Relaxed structures from a DFT study of these cases:
- H2 adsorbed on bare Cu(110)
- the reaction H2 → H* + H* on bare Cu(110)

They can include metastable forms and reference structures, such as a clean host or a free molecule. Learned potentials proposed many of the starting structures, and made any amorphous part.

A slab (Cu72H2), relaxed in r2SCAN+rVV10 with the first 24 atoms held:
74
Lattice="10.07 0 0 0 10.6809 0 0 0 22.5" pbc="T T F"
Cu 1.259 1.78 6
Cu 3.776 1.78 6
Cu 6.294 1.78 6
Cu 8.811 1.78 6
Cu 1.259 5.34 6
Cu 3.776 5.34 6
Cu 6.294 5.34 6
Cu 8.811 5.34 6
Cu 1.259 8.901 6
Cu 3.776 8.901 6
Cu 6.294 8.901 6
Cu 8.811 8.901 6
Cu 0 0 7.259
Cu 2.518 0 7.259
Cu 5.035 0 7.259
Cu 7.552 0 7.259
Cu 0 3.56 7.259
Cu 2.518 3.56 7.259
Cu 5.035 3.56 7.259
Cu 7.552 3.56 7.259
Cu 0 7.121 7.259
Cu 2.518 7.121 7.259
Cu 5.035 7.121 7.259
Cu 7.552 7.121 7.259
Cu 1.258 1.78 8.524
Cu 3.778 1.777 8.517
Cu 6.292 1.777 8.518
Cu 8.811 1.78 8.523
Cu 1.258 5.341 8.519
Cu 3.776 5.34 8.521
Cu 6.294 5.34 8.521
Cu 8.811 5.341 8.519
Cu 1.259 8.901 8.524
Cu 3.777 8.904 8.518
Cu 6.292 8.904 8.518
Cu 8.81 8.901 8.524
Cu -0.001 -0.001 9.766
Cu 2.517 0.001 9.764
Cu 5.035 0 9.81
Cu 7.553 0 9.764
Cu 0 3.564 9.763
Cu 2.516 3.561 9.762
Cu 5.035 3.559 9.761
Cu 7.553 3.561 9.762
Cu 0 7.118 9.763
Cu 2.516 7.12 9.762
Cu 5.034 7.121 9.761
Cu 7.553 7.12 9.762
Cu 1.254 1.788 11.08
Cu 3.774 1.781 11.073
Cu 6.297 1.781 11.074
Cu 8.815 1.788 11.081
Cu 1.26 5.34 11.079
Cu 3.775 5.34 11.077
Cu 6.295 5.341 11.077
Cu 8.811 5.341 11.08
Cu 1.255 8.894 11.081
Cu 3.773 8.901 11.073
Cu 6.297 8.9 11.072
Cu 8.816 8.893 11.081
Cu 0.001 0 12.216
Cu 2.498 0.001 12.2
Cu 7.573 -0.001 12.2
Cu 0 3.567 12.22
Cu 2.518 3.56 12.215
Cu 5.035 3.564 12.207
Cu 7.552 3.561 12.215
Cu 0.001 7.114 12.221
Cu 2.519 7.12 12.215
Cu 5.035 7.118 12.206
Cu 7.552 7.12 12.215
Cu 5.035 -0.001 12.287
H 5.446 0.002 14.001
H 4.652 10.677 14.007

A slab (Cu72H2), relaxed in r2SCAN+rVV10 with the first 24 atoms held:
74
Lattice="10.07 0 0 0 10.6809 0 0 0 22.5" pbc="T T F"
Cu 1.259 1.78 6
Cu 3.776 1.78 6
Cu 6.294 1.78 6
Cu 8.811 1.78 6
Cu 1.259 5.34 6
Cu 3.776 5.34 6
Cu 6.294 5.34 6
Cu 8.811 5.34 6
Cu 1.259 8.901 6
Cu 3.776 8.901 6
Cu 6.294 8.901 6
Cu 8.811 8.901 6
Cu 0 0 7.259
Cu 2.518 0 7.259
Cu 5.035 0 7.259
Cu 7.552 0 7.259
Cu 0 3.56 7.259
Cu 2.518 3.56 7.259
Cu 5.035 3.56 7.259
Cu 7.552 3.56 7.259
Cu 0 7.121 7.259
Cu 2.518 7.121 7.259
Cu 5.035 7.121 7.259
Cu 7.552 7.121 7.259
Cu 1.259 1.78 8.523
Cu 3.776 1.78 8.524
Cu 6.295 1.777 8.517
Cu 8.81 1.777 8.517
Cu 1.26 5.34 8.519
Cu 3.776 5.341 8.519
Cu 6.293 5.341 8.52
Cu 8.812 5.34 8.52
Cu 1.259 8.901 8.523
Cu 3.776 8.901 8.523
Cu 6.295 8.904 8.517
Cu 8.81 8.904 8.517
Cu 0.001 0 9.762
Cu 2.518 0 9.766
Cu 5.035 0 9.763
Cu 7.552 0 9.811
Cu 0.001 3.561 9.762
Cu 2.518 3.563 9.764
Cu 5.034 3.562 9.762
Cu 7.553 3.56 9.76
Cu 0.001 7.119 9.762
Cu 2.518 7.118 9.764
Cu 5.034 7.12 9.762
Cu 7.553 7.121 9.761
Cu 1.262 1.786 11.08
Cu 3.773 1.787 11.081
Cu 6.29 1.781 11.071
Cu 8.815 1.78 11.072
Cu 1.258 5.34 11.08
Cu 3.777 5.341 11.08
Cu 6.292 5.34 11.077
Cu 8.813 5.34 11.077
Cu 1.262 8.894 11.08
Cu 3.773 8.894 11.081
Cu 6.291 8.9 11.072
Cu 8.815 8.9 11.072
Cu 0.02 -0.001 12.199
Cu 2.517 0 12.214
Cu 5.015 0.001 12.2
Cu 2.517 3.565 12.22
Cu 5.037 3.56 12.215
Cu 7.552 3.561 12.206
Cu 10.068 3.56 12.215
Cu 2.518 7.116 12.22
Cu 5.037 7.121 12.215
Cu 7.553 7.119 12.206
Cu 10.069 7.12 12.215
Cu 7.552 0 12.288
H 7.133 0.034 13.989
H 7.927 10.657 14

A slab (Cu72H2), relaxed in r2SCAN+rVV10 with the first 24 atoms held:
74
Lattice="10.07 0 0 0 10.6809 0 0 0 22.5" pbc="T T F"
Cu 1.259 1.78 6
Cu 3.776 1.78 6
Cu 6.294 1.78 6
Cu 8.811 1.78 6
Cu 1.259 5.34 6
Cu 3.776 5.34 6
Cu 6.294 5.34 6
Cu 8.811 5.34 6
Cu 1.259 8.901 6
Cu 3.776 8.901 6
Cu 6.294 8.901 6
Cu 8.811 8.901 6
Cu 0 0 7.259
Cu 2.518 0 7.259
Cu 5.035 0 7.259
Cu 7.552 0 7.259
Cu 0 3.56 7.259
Cu 2.518 3.56 7.259
Cu 5.035 3.56 7.259
Cu 7.552 3.56 7.259
Cu 0 7.121 7.259
Cu 2.518 7.121 7.259
Cu 5.035 7.121 7.259
Cu 7.552 7.121 7.259
Cu 1.259 1.78 8.523
Cu 3.777 1.78 8.523
Cu 6.295 1.777 8.517
Cu 8.81 1.777 8.517
Cu 1.259 5.341 8.519
Cu 3.776 5.34 8.519
Cu 6.293 5.34 8.52
Cu 8.812 5.341 8.52
Cu 1.259 8.901 8.523
Cu 3.776 8.901 8.523
Cu 6.295 8.904 8.517
Cu 8.81 8.904 8.517
Cu 0 0 9.764
Cu 2.518 0 9.766
Cu 5.035 0 9.764
Cu 7.553 0 9.81
Cu 0.001 3.561 9.762
Cu 2.518 3.563 9.763
Cu 5.034 3.561 9.762
Cu 7.553 3.56 9.761
Cu 0.001 7.12 9.762
Cu 2.517 7.118 9.763
Cu 5.034 7.12 9.762
Cu 7.553 7.121 9.761
Cu 1.263 1.787 11.08
Cu 3.772 1.787 11.08
Cu 6.29 1.781 11.072
Cu 8.815 1.781 11.072
Cu 1.259 5.34 11.078
Cu 3.776 5.34 11.078
Cu 6.292 5.34 11.076
Cu 8.813 5.34 11.076
Cu 1.263 8.894 11.081
Cu 3.772 8.894 11.08
Cu 6.29 8.9 11.072
Cu 8.815 8.9 11.072
Cu 0.02 0 12.199
Cu 2.518 0 12.215
Cu 5.016 0 12.199
Cu -0.001 3.561 12.214
Cu 2.518 3.566 12.22
Cu 5.036 3.562 12.214
Cu 7.552 3.563 12.206
Cu -0.001 7.119 12.214
Cu 2.517 7.114 12.22
Cu 5.036 7.119 12.214
Cu 7.552 7.117 12.206
Cu 7.553 0.001 12.287
H 7.17 10.669 14.006
H 7.964 10.68 13.998

A slab (Cu72H2), relaxed in r2SCAN+rVV10 with the first 24 atoms held:
74
Lattice="10.07 0 0 0 10.6809 0 0 0 22.5" pbc="T T F"
Cu 1.259 1.78 6
Cu 3.776 1.78 6
Cu 6.294 1.78 6
Cu 8.811 1.78 6
Cu 1.259 5.34 6
Cu 3.776 5.34 6
Cu 6.294 5.34 6
Cu 8.811 5.34 6
Cu 1.259 8.901 6
Cu 3.776 8.901 6
Cu 6.294 8.901 6
Cu 8.811 8.901 6
Cu 0 0 7.259
Cu 2.518 0 7.259
Cu 5.035 0 7.259
Cu 7.552 0 7.259
Cu 0 3.56 7.259
Cu 2.518 3.56 7.259
Cu 5.035 3.56 7.259
Cu 7.552 3.56 7.259
Cu 0 7.121 7.259
Cu 2.518 7.121 7.259
Cu 5.035 7.121 7.259
Cu 7.552 7.121 7.259
Cu 1.259 1.78 8.52
Cu 3.777 1.78 8.52
Cu 6.293 1.78 8.52
Cu 8.811 1.78 8.52
Cu 1.257 5.343 8.518
Cu 3.776 5.34 8.523
Cu 6.294 5.34 8.523
Cu 8.813 5.343 8.518
Cu 1.257 8.898 8.518
Cu 3.776 8.901 8.523
Cu 6.294 8.901 8.523
Cu 8.813 8.898 8.518
Cu 0 0.001 9.761
Cu 2.518 0.002 9.762
Cu 5.035 0.003 9.764
Cu 7.552 0.002 9.762
Cu 0 3.56 9.761
Cu 2.518 3.56 9.762
Cu 5.035 3.557 9.764
Cu 7.552 3.559 9.762
Cu 0 7.121 9.809
Cu 2.517 7.121 9.762
Cu 5.035 7.121 9.764
Cu 7.553 7.121 9.762
Cu 1.259 1.781 11.078
Cu 3.775 1.78 11.08
Cu 6.295 1.78 11.08
Cu 8.811 1.781 11.079
Cu 1.26 5.34 11.076
Cu 3.78 5.332 11.078
Cu 6.29 5.332 11.078
Cu 8.81 5.34 11.076
Cu 1.261 8.901 11.076
Cu 3.78 8.909 11.079
Cu 6.29 8.909 11.079
Cu 8.809 8.902 11.074
Cu 0 0.001 12.209
Cu 2.516 0.001 12.215
Cu 5.035 0.006 12.22
Cu 7.554 0.001 12.215
Cu 0 3.562 12.21
Cu 2.516 3.56 12.216
Cu 5.035 3.555 12.22
Cu 7.554 3.56 12.216
Cu 2.544 7.12 12.193
Cu 5.035 7.121 12.214
Cu 7.527 7.12 12.192
Cu 0 7.117 12.285
H 10.05 6.721 14.043
H 0.029 7.503 14.044

A slab (Cu72H2), relaxed in r2SCAN+rVV10 with the first 24 atoms held:
74
Lattice="10.07 0 0 0 10.6809 0 0 0 22.5" pbc="T T F"
Cu 1.259 1.78 6
Cu 3.776 1.78 6
Cu 6.294 1.78 6
Cu 8.811 1.78 6
Cu 1.259 5.34 6
Cu 3.776 5.34 6
Cu 6.294 5.34 6
Cu 8.811 5.34 6
Cu 1.259 8.901 6
Cu 3.776 8.901 6
Cu 6.294 8.901 6
Cu 8.811 8.901 6
Cu 0 0 7.259
Cu 2.518 0 7.259
Cu 5.035 0 7.259
Cu 7.552 0 7.259
Cu 0 3.56 7.259
Cu 2.518 3.56 7.259
Cu 5.035 3.56 7.259
Cu 7.552 3.56 7.259
Cu 0 7.121 7.259
Cu 2.518 7.121 7.259
Cu 5.035 7.121 7.259
Cu 7.552 7.121 7.259
Cu 1.257 1.777 8.517
Cu 3.776 1.78 8.523
Cu 6.294 1.78 8.523
Cu 8.813 1.777 8.517
Cu 1.259 5.34 8.52
Cu 3.776 5.34 8.519
Cu 6.294 5.341 8.519
Cu 8.811 5.341 8.52
Cu 1.257 8.904 8.517
Cu 3.776 8.901 8.523
Cu 6.294 8.901 8.523
Cu 8.813 8.904 8.517
Cu 0 0 9.811
Cu 2.517 0 9.764
Cu 5.035 0 9.765
Cu 7.552 0 9.763
Cu 0 3.559 9.761
Cu 2.518 3.561 9.762
Cu 5.035 3.563 9.763
Cu 7.552 3.561 9.762
Cu 0 7.122 9.761
Cu 2.518 7.12 9.762
Cu 5.035 7.118 9.763
Cu 7.552 7.12 9.762
Cu 1.262 1.781 11.072
Cu 3.78 1.788 11.08
Cu 6.289 1.788 11.079
Cu 8.808 1.78 11.073
Cu 1.26 5.34 11.076
Cu 3.776 5.34 11.079
Cu 6.294 5.34 11.078
Cu 8.81 5.34 11.076
Cu 1.262 8.9 11.072
Cu 3.78 8.893 11.08
Cu 6.289 8.893 11.08
Cu 8.808 8.901 11.073
Cu 2.539 0 12.198
Cu 5.035 0 12.213
Cu 7.533 0 12.199
Cu -0.001 3.563 12.206
Cu 2.516 3.561 12.215
Cu 5.035 3.567 12.22
Cu 7.553 3.562 12.214
Cu 0 7.117 12.206
Cu 2.516 7.119 12.214
Cu 5.035 7.114 12.22
Cu 7.553 7.119 12.214
Cu 0 0.001 12.289
H 0.429 10.673 13.991
H 9.704 10.678 14.008

A slab (Cu72H2), relaxed in r2SCAN+rVV10 with the first 24 atoms held:
74
Lattice="10.07 0 0 0 10.6809 0 0 0 22.5" pbc="T T F"
Cu 1.259 1.78 6
Cu 3.776 1.78 6
Cu 6.294 1.78 6
Cu 8.811 1.78 6
Cu 1.259 5.34 6
Cu 3.776 5.34 6
Cu 6.294 5.34 6
Cu 8.811 5.34 6
Cu 1.259 8.901 6
Cu 3.776 8.901 6
Cu 6.294 8.901 6
Cu 8.811 8.901 6
Cu 0 0 7.259
Cu 2.518 0 7.259
Cu 5.035 0 7.259
Cu 7.552 0 7.259
Cu 0 3.56 7.259
Cu 2.518 3.56 7.259
Cu 5.035 3.56 7.259
Cu 7.552 3.56 7.259
Cu 0 7.121 7.259
Cu 2.518 7.121 7.259
Cu 5.035 7.121 7.259
Cu 7.552 7.121 7.259
Cu 1.259 1.78 8.523
Cu 3.776 1.78 8.524
Cu 6.295 1.777 8.516
Cu 8.81 1.777 8.517
Cu 1.259 5.34 8.519
Cu 3.776 5.341 8.519
Cu 6.293 5.341 8.52
Cu 8.812 5.34 8.52
Cu 1.259 8.9 8.523
Cu 3.776 8.901 8.523
Cu 6.295 8.904 8.518
Cu 8.81 8.904 8.516
Cu 0.001 0 9.762
Cu 2.517 0 9.765
Cu 5.035 0 9.762
Cu 7.552 0 9.812
Cu 0.001 3.561 9.762
Cu 2.517 3.563 9.764
Cu 5.033 3.563 9.761
Cu 7.552 3.56 9.761
Cu 0.001 7.119 9.761
Cu 2.517 7.118 9.764
Cu 5.035 7.12 9.763
Cu 7.553 7.121 9.761
Cu 1.262 1.787 11.08
Cu 3.772 1.788 11.081
Cu 6.289 1.782 11.069
Cu 8.814 1.78 11.074
Cu 1.258 5.34 11.08
Cu 3.776 5.341 11.08
Cu 6.293 5.34 11.077
Cu 8.812 5.341 11.077
Cu 1.263 8.893 11.079
Cu 3.773 8.894 11.08
Cu 6.291 8.901 11.074
Cu 8.815 8.899 11.071
Cu 2.517 0 12.213
Cu 5.013 0.002 12.198
Cu 2.517 3.566 12.22
Cu 5.036 3.56 12.215
Cu 7.552 3.56 12.206
Cu 10.068 3.561 12.215
Cu 2.518 7.116 12.22
Cu 5.037 7.12 12.215
Cu 7.553 7.12 12.207
Cu 10.069 7.12 12.215
Cu 0.022 10.679 12.198
Cu 7.552 -0.001 12.287
H 7.916 0.07 14.001
H 7.128 10.637 13.983

A slab (Cu72H2), relaxed in r2SCAN+rVV10 with the first 24 atoms held:
74
Lattice="10.07 0 0 0 10.6809 0 0 0 22.5" pbc="T T F"
Cu 1.259 1.78 6
Cu 3.776 1.78 6
Cu 6.294 1.78 6
Cu 8.811 1.78 6
Cu 1.259 5.34 6
Cu 3.776 5.34 6
Cu 6.294 5.34 6
Cu 8.811 5.34 6
Cu 1.259 8.901 6
Cu 3.776 8.901 6
Cu 6.294 8.901 6
Cu 8.811 8.901 6
Cu 0 0 7.259
Cu 2.518 0 7.259
Cu 5.035 0 7.259
Cu 7.552 0 7.259
Cu 0 3.56 7.259
Cu 2.518 3.56 7.259
Cu 5.035 3.56 7.259
Cu 7.552 3.56 7.259
Cu 0 7.121 7.259
Cu 2.518 7.121 7.259
Cu 5.035 7.121 7.259
Cu 7.552 7.121 7.259
Cu 1.26 1.777 8.515
Cu 6.293 1.777 8.519
Cu 8.809 1.783 8.516
Cu 1.263 5.34 8.522
Cu 3.772 5.341 8.522
Cu 6.29 5.332 8.52
Cu 8.816 5.349 8.52
Cu 1.258 8.908 8.55
Cu 3.776 8.904 8.515
Cu 6.296 8.898 8.516
Cu 8.812 8.904 8.519
Cu 3.777 1.773 8.55
Cu -0.001 0.004 9.767
Cu 2.518 0 9.777
Cu 7.552 0 9.765
Cu 5.03 3.544 9.774
Cu 2.525 3.551 9.772
Cu 7.553 3.56 9.757
Cu 10.066 3.566 9.755
Cu 0.005 7.138 9.774
Cu 2.51 7.13 9.772
Cu 5.04 7.115 9.755
Cu 7.552 7.121 9.757
Cu 5.036 10.678 9.767
Cu 1.252 1.803 11.053
Cu 6.301 1.789 11.067
Cu 8.816 1.777 11.076
Cu 1.252 5.343 11.063
Cu 3.783 5.339 11.063
Cu 6.3 5.346 11.068
Cu 8.805 5.334 11.068
Cu 3.783 8.878 11.053
Cu 6.29 8.904 11.077
Cu 8.804 8.893 11.068
Cu 3.768 1.781 11.165
Cu 1.267 8.899 11.162
Cu 7.552 0.001 12.199
Cu 10.062 0.023 12.239
Cu 2.505 3.607 12.222
Cu 5.05 3.603 12.222
Cu 7.554 3.565 12.211
Cu 10.064 3.567 12.209
Cu 2.53 7.075 12.222
Cu 5.04 7.114 12.209
Cu 7.551 7.115 12.211
Cu 10.054 7.079 12.222
Cu 5.043 10.658 12.238
Cu 2.517 -0.001 12.314
H 3.79 0.949 12.821
H 1.243 9.738 12.83
